Relaxed surfaces of WFe2O6 (P42/mnm)

Miller indices refer to the conventional cell with roughly a = 4.6 Å, c = 9.0 Å. A slab's termination, or an adsorbate's site, needn't be the most stable one. Unless it was free, the lattice is the bulk crystal's, which may come from another functional.

A (110) slab (16 Fe, 48 O and 8 W atoms), relaxed in r2SCAN+U:
72
Lattice="6.5501 0 0 0 9.001 0 0 0 28.4198" pbc="T T F"
O 0 0 7.158
O 3.275 3.019 8.009
O 3.275 5.982 8.009
W 0 0 8.854
W 3.275 4.5 8.995
O 1.285 1.445 9.14
O 5.265 1.445 9.14
O 1.292 4.5 9.114
O 5.258 4.5 9.114
O 1.285 7.556 9.14
O 5.265 7.556 9.14
Fe 0 3.002 9.438
Fe 0 5.999 9.438
Fe 3.275 1.59 9.475
Fe 3.275 7.41 9.475
O 3.275 0 10.531
O 3.275 3.127 10.561
O 3.275 5.874 10.561
O 0 0 11.17
O 0 3.078 11.306
O 0 5.923 11.306
Fe 0 1.434 12.373
Fe 0 7.567 12.373
O 2.006 1.418 12.525
O 4.544 1.418 12.525
Fe 3.275 3.018 12.481
Fe 3.275 5.983 12.481
O 2.006 7.583 12.524
O 4.544 7.583 12.524
O 1.917 4.5 12.598
O 4.634 4.5 12.598
W 3.275 0 12.669
W 0 4.501 12.743
O 0 0 13.917
O 0 3.053 13.868
O 0 5.947 13.868
O 3.275 0 14.502
O 3.275 3.053 14.552
O 3.275 5.947 14.551
W 3.275 4.501 15.677
W 0 0 15.751
O 1.358 4.5 15.822
O 5.192 4.5 15.822
O 1.269 1.418 15.895
O 5.281 1.418 15.895
Fe 0 3.018 15.939
Fe 0 5.983 15.939
O 1.269 7.583 15.895
O 5.281 7.583 15.895
Fe 3.275 1.434 16.047
Fe 3.275 7.567 16.047
O 3.275 3.078 17.113
O 3.275 5.923 17.113
O 3.275 0 17.249
O 0 0 17.889
O 0 3.127 17.859
O 0 5.874 17.859
Fe 0 1.59 18.945
Fe 0 7.41 18.945
Fe 3.275 3.002 18.982
Fe 3.275 5.999 18.982
O 1.99 1.445 19.28
O 4.56 1.445 19.28
O 1.983 4.5 19.306
O 4.567 4.5 19.306
O 1.99 7.556 19.28
O 4.56 7.556 19.28
W 0 4.5 19.425
W 3.275 0 19.566
O 0 3.019 20.411
O 0 5.982 20.411
O 3.275 0 21.262

A (110) slab (16 Fe, 48 O and 8 W atoms), relaxed in r2SCAN+U:
72
Lattice="6.5501 0 0 0 9.001 0 0 0 27.2607" pbc="T T F"
O 0 0 7.339
O 0 3.092 7.281
O 0 5.91 7.282
Fe 0 1.458 8.395
W 0 4.501 8.386
Fe 0 7.544 8.395
O 1.997 4.5 8.541
O 4.553 4.5 8.541
O 2.057 1.396 8.551
O 4.493 1.396 8.551
O 2.057 7.604 8.551
O 4.493 7.604 8.551
W 3.275 0 8.939
Fe 3.275 3.025 8.9
Fe 3.275 5.975 8.9
O 0 3.056 9.831
O 0 5.943 9.832
O 0 9 10.017
O 3.275 0 10.708
O 3.275 3.025 10.776
O 3.275 5.976 10.776
Fe 0 3.014 11.718
Fe 0 5.987 11.718
W 0 0 11.834
O 1.366 4.5 11.922
O 5.185 4.5 11.922
O 1.28 1.427 11.97
O 5.27 1.427 11.97
O 1.28 7.574 11.972
O 5.27 7.574 11.972
W 3.275 4.501 12.114
Fe 3.275 1.516 12.195
Fe 3.275 7.485 12.196
O 3.275 0.001 13.364
O 3.275 3.11 13.354
O 3.275 5.891 13.354
O 0 0.001 13.897
O 0 3.11 13.907
O 0 5.891 13.907
Fe 0 1.516 15.065
W 0 4.501 15.146
Fe 0 7.485 15.064
O 1.995 1.427 15.29
O 4.555 1.427 15.29
O 1.91 4.5 15.338
O 4.641 4.5 15.338
O 1.995 7.574 15.289
O 4.555 7.574 15.289
W 3.275 0 15.426
Fe 3.275 3.014 15.543
Fe 3.275 5.987 15.542
O 0 3.025 16.485
O 0 5.976 16.485
O 0 0 16.553
O 3.275 9 17.244
O 3.275 3.056 17.429
O 3.275 5.943 17.428
W 0 0 18.322
Fe 0 3.025 18.361
Fe 0 5.975 18.36
O 1.218 1.396 18.709
O 5.332 1.396 18.709
O 1.278 4.5 18.72
O 5.272 4.5 18.72
O 1.218 7.604 18.709
O 5.332 7.604 18.709
Fe 3.275 1.458 18.866
W 3.275 4.501 18.875
Fe 3.275 7.544 18.866
O 3.275 0 19.922
O 3.275 3.092 19.98
O 3.275 5.91 19.979

A (101) slab (12 Fe, 36 O and 6 W atoms), relaxed in r2SCAN+U:
54
Lattice="4.6316 0 0 0 10.1227 0 0 0 25.8894" pbc="T T F"
O 1.63 1.888 7.344
O 0.685 6.95 7.344
O 3.452 3.807 7.484
O 3.495 8.868 7.484
Fe 2.438 0.2 7.807
Fe 4.509 5.261 7.807
W 2.291 2.933 8.699
W 0.025 7.994 8.699
O 1.319 4.597 8.76
O 0.996 9.658 8.76
O 3.388 1.333 9.004
O 3.56 6.394 9.004
O 1.018 2.309 10.002
O 1.298 7.371 10.002
O 3.279 3.816 10.201
O 3.669 8.878 10.201
Fe 0.009 0.521 10.274
Fe 2.307 5.582 10.274
Fe 4.62 3.206 11.517
O 0.902 5.013 11.5
Fe 2.327 8.267 11.517
O 1.414 10.074 11.5
O 3.681 1.453 11.733
O 3.266 6.515 11.733
O 1.403 2.495 12.798
O 0.912 7.556 12.798
W 2.316 0.823 12.944
W 0 5.884 12.944
O 3.719 4.212 13.09
O 3.228 9.273 13.09
O 0.951 0.192 14.155
O 1.365 5.253 14.155
O 3.218 1.694 14.389
Fe 2.304 3.501 14.372
O 3.729 6.755 14.389
Fe 0.012 8.562 14.372
Fe 4.624 1.125 15.614
Fe 2.324 6.187 15.614
O 0.963 2.89 15.688
O 1.353 7.952 15.688
O 3.334 4.398 15.887
O 3.614 9.459 15.887
O 1.244 0.313 16.885
O 1.072 5.375 16.885
O 3.635 2.11 17.129
O 3.312 7.172 17.129
W 4.607 3.774 17.19
W 2.34 8.836 17.19
Fe 2.193 1.446 18.082
Fe 0.122 6.507 18.082
O 1.137 2.901 18.405
O 1.179 7.962 18.405
O 3.947 4.819 18.545
O 3 9.88 18.545

A (211) slab (24 Fe, 72 O and 12 W atoms), relaxed in r2SCAN+U:
108
Lattice="10.1227 0 0 4.2384 9.4497 0 0 0 28.3966" pbc="T T F"
O 13.158 8.689 7.195
O 4.021 4.227 7.654
O 10.711 7.992 8.188
O 6.817 3.269 8.307
O 4.691 1.69 8.358
Fe 5.606 0.128 8.74
W 12.464 8.327 8.7
Fe 2.539 4.784 8.77
W 5.138 3.425 8.854
O 3.116 6.569 8.946
O 7.429 0.657 9.117
O 10.896 4.779 9.346
O 5.721 5.276 9.604
O 2.026 0.687 9.776
O 14.03 8.802 9.822
Fe 7.632 2.34 10.026
O 3.432 3.746 10.043
Fe 4.801 6.972 9.997
O 8.452 4.03 10.348
O 8.911 9.003 10.26
O 6.639 7.549 10.402
O 5.87 2.646 10.623
Fe 7.338 5.692 10.65
Fe 10.377 0.928 10.803
O 11.599 7.784 10.864
O 10.951 2.793 11.081
W 10.185 4.58 11.062
O 9.256 6.244 11.104
W 7.182 9.331 11.075
O 8.631 1.411 11.395
O 4.201 6.519 11.712
Fe 9.912 8.059 11.726
O 3.591 1.54 11.765
Fe 2.704 3.346 11.773
O 11.812 5.132 11.847
O 1.309 0.027 12.122
Fe 12.503 6.986 12.293
O 6.339 0.4 12.449
Fe 5.356 2.205 12.449
O 6.734 5.35 12.382
O 4.424 3.965 12.63
O 8.075 8.393 12.602
O 9.511 4.173 12.901
O 13.092 8.716 13.099
W 7.957 0.94 13.277
O 7.15 2.678 13.251
W 4.995 5.659 13.344
O 10.749 7.187 13.394
O 2.086 2.924 13.661
O 5.665 7.38 13.811
O 9.688 1.524 13.88
Fe 7.795 4.47 13.866
Fe 4.766 9.18 13.995
O 3.351 5.992 14.069
O 4.654 1.769 14.322
Fe 7.478 8.029 14.395
Fe 10.333 3.29 14.525
O 8.44 6.237 14.511
O 2.34 0.38 14.579
O 5.919 4.836 14.729
O 7.379 0.574 14.997
W 3.011 2.101 15.047
O 10.977 5.082 15.139
W 10.171 6.821 15.113
O 9.274 8.494 15.292
O 8.617 3.588 15.49
O 3.581 3.796 15.761
O 4.169 8.817 15.789
Fe 2.649 5.555 15.942
O 11.789 7.36 15.941
O 1.271 2.41 16.009
Fe 5.626 0.775 16.097
O 6.696 7.733 16.269
O 6.316 2.628 16.544
Fe 5.301 4.414 16.618
O 4.414 6.22 16.626
O 3.804 1.242 16.679
Fe 12.454 9.152 16.665
O 9.497 6.349 16.995
O 8.872 1.517 17.286
W 7.943 3.181 17.329
O 7.177 4.967 17.309
W 5.061 7.879 17.316
O 10.768 9.426 17.526
Fe 7.751 6.833 17.588
Fe 10.79 2.069 17.74
O 12.258 5.115 17.768
O 1.366 0.212 17.989
O 9.676 3.73 18.043
O 13.455 8.207 18.13
O 4.572 4.015 18.348
Fe 3.205 0.788 18.394
Fe 10.496 5.421 18.365
O 5.979 7.074 18.614
O 8.336 8.407 18.57
O 2.284 2.485 18.787
O 7.232 2.981 19.044
O 10.698 7.103 19.275
O 4.889 1.191 19.446
W 2.867 4.335 19.537
Fe 5.466 2.976 19.621
Fe 12.521 7.632 19.651
W 9.901 8.882 19.693
O 3.313 6.07 20.033
O 11.31 4.491 20.084
O 11.654 9.218 20.204
O 3.984 3.534 20.737
O 9.208 8.521 21.198

A (201) slab (20 Fe, 60 O and 10 W atoms), relaxed in r2SCAN+U:
90
Lattice="4.6316 0 0 0 18.5883 0 0 0 27.2931" pbc="T T F"
O 0.472 6.427 7.384
O 0.708 9.16 8.025
O 3.474 3.253 8.205
Fe 4.494 4.785 8.224
O 1.646 1.299 8.454
W 0.153 7.624 8.748
O 0.531 12.108 8.744
O 3.521 6.094 9.188
O 1.334 4.278 9.259
O 3.511 16.815 9.292
Fe 2.443 18.311 9.31
Fe 0.11 10.493 9.433
W 2.296 2.612 9.525
O 0.909 15.036 9.54
O 3.57 8.746 9.735
O 1.341 7.243 10.01
Fe 0.151 13.25 10.084
O 3.398 1.124 10.187
O 1.006 17.877 10.363
Fe 2.412 5.47 10.65
O 3.557 11.663 10.643
W 0.02 16.148 10.618
O 1.377 10.146 10.835
O 3.308 3.78 10.869
O 1.044 2.295 10.959
O 3.629 14.665 11.184
Fe 2.394 8.444 11.337
O 1.374 12.919 11.504
Fe 0.042 0.557 11.572
O 3.31 6.77 11.815
O 0.932 5.253 11.887
O 3.701 17.47 11.93
W 2.368 11.327 12.056
O 1.309 15.92 12.09
Fe 0.052 3.483 12.242
O 3.268 9.738 12.544
O 0.946 8.006 12.639
Fe 2.302 14.294 12.639
O 3.725 1.825 12.839
O 1.441 0.326 12.937
W 0.05 6.395 13.178
O 3.247 12.526 13.194
Fe 2.393 17.143 13.292
O 0.981 10.999 13.392
O 3.756 4.799 13.614
O 1.44 3.081 13.677
O 3.297 15.47 13.899
Fe 0.077 9.326 14
W 2.365 1.486 14.113
O 0.932 13.943 14.097
O 3.757 7.555 14.354
O 1.409 6.056 14.452
Fe 4.618 12.175 14.652
O 0.953 16.731 14.747
O 3.262 18.463 14.652
Fe 2.369 4.398 15.049
O 3.625 10.549 15.201
W 0.053 15.142 15.236
O 3.248 2.628 15.404
O 1.385 8.999 15.361
O 0.994 1.111 15.477
Fe 2.357 7.324 15.718
O 3.69 13.55 15.788
Fe 0.078 18.025 15.954
O 1.314 11.803 16.107
O 3.36 5.586 16.332
O 0.992 4.101 16.422
O 3.693 16.322 16.456
Fe 0.097 2.411 16.641
O 1.241 14.806 16.648
W 2.336 10.321 16.674
O 3.322 8.592 16.929
O 1.082 6.757 17.105
Fe 2.468 13.219 17.208
O 3.657 0.638 17.282
O 1.255 17.723 17.557
W 4.612 5.268 17.767
O 3.225 11.433 17.752
Fe 2.426 15.976 17.859
O 3.65 3.603 18.032
Fe 0.128 8.158 17.981
O 1.195 9.654 17.999
O 1.205 1.787 18.103
W 2.468 0.257 18.543
O 2.847 14.361 18.548
O 3.962 6.582 18.837
Fe 2.178 3.096 19.067
O 1.158 4.628 19.086
O 3.024 17.31 19.267
O 2.788 1.454 19.908
